Relaxed point defects in Ga3AlP4 (P-43m)

Each is one defect in a periodic cell, named by the atoms that it adds and removes. Nearby atoms may have rearranged, and its site needn't be the most stable one. Unless it was free, the lattice is the bulk crystal's, which may come from another functional.

Zn in place of one Al atom (Al5Ga18P24Zn, charge +1), loosely relaxed in r2SCAN:
48
Lattice="-5.46 -5.46 5.46 -5.46 5.46 5.46 -5.46 0 -10.9199" pbc="T T T"
P -6.888 1.355 -6.818
Ga -8.109 -2.787 -5.562
Al -5.463 -0.013 -5.491
Al -10.909 -0.002 -5.418
Ga -8.118 2.813 -5.371
P -9.327 -4.568 -4.572
P -6.823 -1.403 -4.135
P -4.104 1.338 -4.127
P -9.515 1.389 -4.125
Ga -8.158 0 -2.785
Ga -10.849 2.783 -2.788
Ga -11.09 -2.657 -2.651
Ga -2.785 0.012 -2.72
Ga -5.384 2.677 -2.699
Ga -13.614 0.121 -2.646
P -9.508 -1.414 -1.44
P -4.114 -1.373 -1.354
P -12.114 1.412 -1.42
P -6.821 1.358 -1.378
P -9.517 4.133 -1.411
P -14.817 -0.82 -0.813
Ga -8.185 -2.761 -0.014
Al -10.855 -0.02 -0.03
Al -5.493 -0.008 0
Zn -0.492 -0.004 -0.002
Ga -8.208 2.725 -0.041
P -12.11 -1.414 1.4
P -6.844 -1.373 1.358
P -1.481 -1.413 1.448
P -9.53 1.364 1.355
P -4.11 1.372 1.397
P -6.873 4.132 1.356
Ga -5.719 2.561 2.58
Ga -5.508 -2.731 2.748
Ga -13.54 -0.075 2.664
Ga -8.204 -0.021 2.729
Ga -10.915 2.725 2.714
Ga -2.809 -0.04 2.783
P -6.953 -4.022 4.055
P -4.141 -1.404 4.141
P -9.578 -1.348 4.117
P -12.288 1.363 4.059
P -6.87 1.348 4.168
Ga -8.242 -2.697 5.465
Al -10.941 0.011 5.455
Ga -8.262 2.72 5.52
P -6.892 -1.334 6.845
P -9.604 1.346 6.868

Zn in place of one Al atom (Al5Ga18P24Zn, charge +3), loosely relaxed in r2SCAN:
48
Lattice="-5.46 -5.46 5.46 -5.46 5.46 5.46 -5.46 0 -10.9199" pbc="T T T"
P -6.9 -1.372 -9.457
P -6.904 1.352 -6.802
Ga -8.134 -2.716 -5.617
Al -5.471 -0.004 -5.454
Al -10.917 0.009 -5.429
Ga -8.122 2.726 -5.32
P -6.866 -1.406 -4.131
P -4.101 1.339 -4.109
P -9.555 1.377 -4.091
Ga -8.171 0.016 -2.771
Ga -10.853 2.795 -2.763
Ga -2.787 0 -2.722
Ga -13.608 0.165 -2.734
Ga -5.39 2.677 -2.665
Ga -11.234 -2.444 -2.438
P -9.497 -1.382 -1.385
P -4.124 -1.365 -1.372
P -12.122 1.413 -1.417
P -6.832 1.36 -1.369
P -9.546 4.115 -1.367
P -14.66 -0.815 -0.833
Zn -0.457 -0.051 -0.065
Ga -8.189 -2.768 0.013
Al -10.843 0.011 0.006
Al -5.496 -0.024 -0.018
Ga -8.201 2.722 -0.017
P -14.544 0.682 0.705
P -6.859 -1.36 1.349
P -12.11 -1.426 1.402
P -9.531 1.381 1.382
P -4.109 1.363 1.373
P -6.86 4.135 1.362
Ga -5.775 2.465 2.494
Ga -5.519 -2.712 2.712
Ga -8.22 -0.033 2.738
Ga -10.936 2.721 2.701
Ga -13.553 -0.143 2.754
Ga -2.824 -0.028 2.766
P -6.909 -4.024 4.052
P -9.57 -1.356 4.124
P -4.171 -1.387 4.117
P -12.309 1.362 4.05
P -6.878 1.347 4.161
Ga -8.243 -2.723 5.452
Al -10.934 0.008 5.452
Ga -8.252 2.753 5.469
P -6.903 -1.331 6.829
P -9.601 1.392 6.834

Zn in place of one Al atom (Al5Ga18P24Zn, atomic moments summing to 0.6 μB), relaxed in r2SCAN:
48
Lattice="-5.46 -5.46 5.46 -5.46 5.46 5.46 -5.46 0 -10.9199" pbc="T T T"
Ga -8.173 -0.021 -8.205
P -6.817 1.365 -6.833
Ga -8.192 -2.732 -5.464
Al -5.45 0.005 -5.466
Ga -8.199 2.724 -5.489
P -9.566 -4.069 -4.113
P -6.817 -1.356 -4.101
P -9.553 1.371 -4.1
Ga -10.922 -2.731 -2.746
Ga -8.188 -0.001 -2.737
Ga -2.705 -0.004 -2.713
Ga -10.939 2.73 -2.748
P -6.836 -4.089 -1.382
P -9.557 -1.354 -1.367
P -4.091 -1.363 -1.362
P -12.291 1.368 -1.373
P -6.817 1.369 -1.37
P -9.558 4.095 -1.373
Ga -8.188 -2.724 -0.007
Al -10.93 0.008 -0.009
Al -5.449 0.007 -0.001
Ga -8.188 2.729 -0.007
P -12.287 -1.365 1.35
P -9.541 -4.088 1.368
P -6.82 -1.357 1.358
P -1.361 -1.355 1.353
P -9.557 1.369 1.357
P -4.083 1.367 1.362
P -6.817 4.096 1.36
Ga -10.921 -2.727 2.72
Ga -5.454 -2.733 2.733
Ga -13.672 -0.007 2.699
Ga -8.188 0 2.725
Ga -10.913 2.734 2.727
Ga -5.439 2.728 2.732
P -6.812 -4.067 4.102
P -9.559 -1.356 4.088
P -4.091 -1.354 4.091
P -6.823 1.372 4.089
Zn -5.456 5.42 5.446
Ga -8.183 -2.729 5.452
Al -10.924 0.005 5.454
Al -5.457 0 5.453
Ga -8.178 2.727 5.477
P -6.823 -1.351 6.816
P -9.558 1.364 6.82
Ga -8.199 -0.017 8.192
P -9.551 -1.357 9.551

Zn in place of one Al atom (Al5Ga18P24Zn, charge +2, atomic moments summing to 0.5 μB), loosely relaxed in r2SCAN:
48
Lattice="-5.46 -5.46 5.46 -5.46 5.46 5.46 -5.46 0 -10.9199" pbc="T T T"
P -6.911 -1.386 -9.467
P -6.883 1.347 -6.808
Ga -8.12 -2.737 -5.62
Al -5.464 -0.014 -5.464
Al -10.907 0.012 -5.421
Ga -8.102 2.754 -5.336
P -6.853 -1.409 -4.126
P -4.104 1.338 -4.11
P -9.531 1.388 -4.103
Ga -8.167 0.012 -2.772
Ga -10.851 2.789 -2.777
Ga -2.782 0.009 -2.721
Ga -13.612 0.157 -2.702
Ga -5.382 2.671 -2.672
Ga -11.231 -2.438 -2.438
P -6.855 -4.093 -1.411
P -9.504 -1.367 -1.378
P -4.121 -1.367 -1.367
P -12.121 1.412 -1.423
P -6.823 1.354 -1.368
P -9.54 4.111 -1.38
P -14.744 -0.897 -0.893
Zn -0.462 -0.059 -0.076
Ga -8.194 -2.766 0.003
Al -10.859 0.016 0.013
Al -5.49 -0.017 -0.006
Ga -8.203 2.712 -0.025
P -14.606 0.702 0.709
P -12.105 -1.431 1.41
P -6.855 -1.363 1.352
P -9.532 1.376 1.377
P -4.107 1.369 1.383
P -6.868 4.133 1.357
Ga -5.749 2.513 2.54
Ga -5.517 -2.715 2.722
Ga -13.546 -0.146 2.721
Ga -8.212 -0.025 2.733
Ga -10.926 2.721 2.714
Ga -2.807 -0.023 2.766
P -6.926 -4.012 4.056
P -4.158 -1.384 4.116
P -9.573 -1.349 4.123
P -6.879 1.349 4.174
Al -10.945 0.014 5.446
Ga -8.242 -2.708 5.463
Ga -8.258 2.748 5.499
P -6.898 -1.319 6.834
P -9.609 1.374 6.845

Zn in place of one Al atom (Al11Ga36P48Zn, charge -1), relaxed in r2SCAN:
96
Lattice="5.46 10.9199 5.46 5.46 5.46 -10.9199 -5.46 10.9199 -5.46" pbc="T T T"
P 1.364 15.013 -12.296
Ga 2.724 13.649 -10.927
Al -0.001 16.37 -10.93
Ga 2.73 19.109 -10.922
P 4.093 9.546 -9.556
P 1.362 12.281 -9.561
P -1.366 15.013 -9.556
P 4.095 15.009 -9.558
P 1.36 17.74 -9.56
P 4.095 20.474 -9.556
Ga 5.483 8.172 -8.203
Ga 2.732 10.912 -8.195
Ga -0.007 13.637 -8.189
Ga 5.467 13.65 -8.185
Ga 2.731 16.376 -8.193
Ga 5.463 19.108 -8.189
Ga 2.73 21.839 -8.188
Ga 5.433 24.575 -8.201
P 4.097 6.819 -6.831
P 1.364 9.553 -6.826
P 6.824 9.559 -6.825
P -1.371 12.279 -6.823
P 4.097 12.279 -6.825
P 1.362 15.01 -6.832
P 6.835 15.012 -6.826
P 4.099 17.737 -6.824
P 1.363 20.472 -6.826
P 6.824 20.478 -6.828
P 4.095 23.196 -6.815
Ga 2.731 8.177 -5.467
Al -0.01 10.91 -5.461
Al 5.46 10.911 -5.457
Ga 2.73 13.645 -5.463
Al 0.002 16.371 -5.46
Al 5.472 16.371 -5.46
Ga 2.735 19.106 -5.46
Ga 8.204 19.091 -5.485
Al 5.46 21.828 -5.463
Ga 2.724 24.558 -5.455
Ga -2.744 13.632 -5.436
Ga 8.201 13.655 -5.433
P 1.359 6.821 -4.099
P -1.377 9.554 -4.096
P 4.088 9.55 -4.098
P -4.107 12.275 -4.107
P 1.36 12.28 -4.101
P 6.813 12.276 -4.094
P -1.365 15.019 -4.096
P 4.094 15.012 -4.097
P 9.558 15.016 -4.1
P 1.366 17.736 -4.108
P 6.831 17.739 -4.099
P 4.103 20.471 -4.099
Ga 2.724 5.453 -2.728
Ga -0.008 8.189 -2.736
Ga 5.457 8.185 -2.73
Ga -2.745 10.945 -2.743
Ga 2.727 10.916 -2.729
Ga -0.002 13.649 -2.73
Ga 5.46 13.646 -2.725
Ga -2.723 16.385 -2.723
Ga 2.732 16.38 -2.73
Ga 8.202 16.351 -2.742
Ga 0.028 19.115 -2.718
Ga 5.465 19.098 -2.736
Ga 2.719 21.81 -2.718
P 1.364 4.087 -1.367
P -1.363 6.82 -1.364
P 4.095 6.819 -1.363
P 1.362 9.55 -1.365
P -1.359 12.282 -1.359
P 4.096 12.277 -1.362
P 1.365 15.014 -1.366
P 6.822 15.011 -1.358
P 4.106 17.736 -1.365
P -1.36 17.751 -1.361
P 1.361 20.476 -1.362
Al -0.001 5.445 -0.001
Ga 2.735 8.191 0.007
Al 0 10.918 0
Al 5.46 10.911 0.011
Ga 2.731 13.648 0.002
Al 0.001 16.383 0.001
Al 5.457 16.368 0
Ga 2.719 19.115 -0.027
Zn 0.001 21.825 0.001
P 1.36 6.821 1.36
P 4.095 9.552 1.375
P 1.359 12.283 1.358
P 6.822 12.279 1.371
P 4.092 15.018 1.364
P 1.36 17.752 1.36
Ga 2.745 10.946 2.745
Ga 5.436 13.631 2.743
Ga 2.723 16.383 2.723
P 4.107 12.273 4.106
